Relaxed crystal structures

Zn2SiO4 (Pbca), relaxed in HSE06:
{"group": "Pbca", "cell": {"a": 6.123, "b": 10.942, "c": 9.754}, "sites": [["Zn", "8c", 0.0606, 0.1613, 0.1829], ["Zn", "8c", 0.1542, 0.5603, 0.9176], ["Si", "8c", 0.1358, 0.6233, 0.6205], ["O", "8c", 0.0759, 0.1344, 0.9801], ["O", "8c", 0.0971, 0.5116, 0.7293], ["O", "8c", 0.1498, 0.0981, 0.5262], ["O", "8c", 0.1651, 0.7472, 0.715]]}
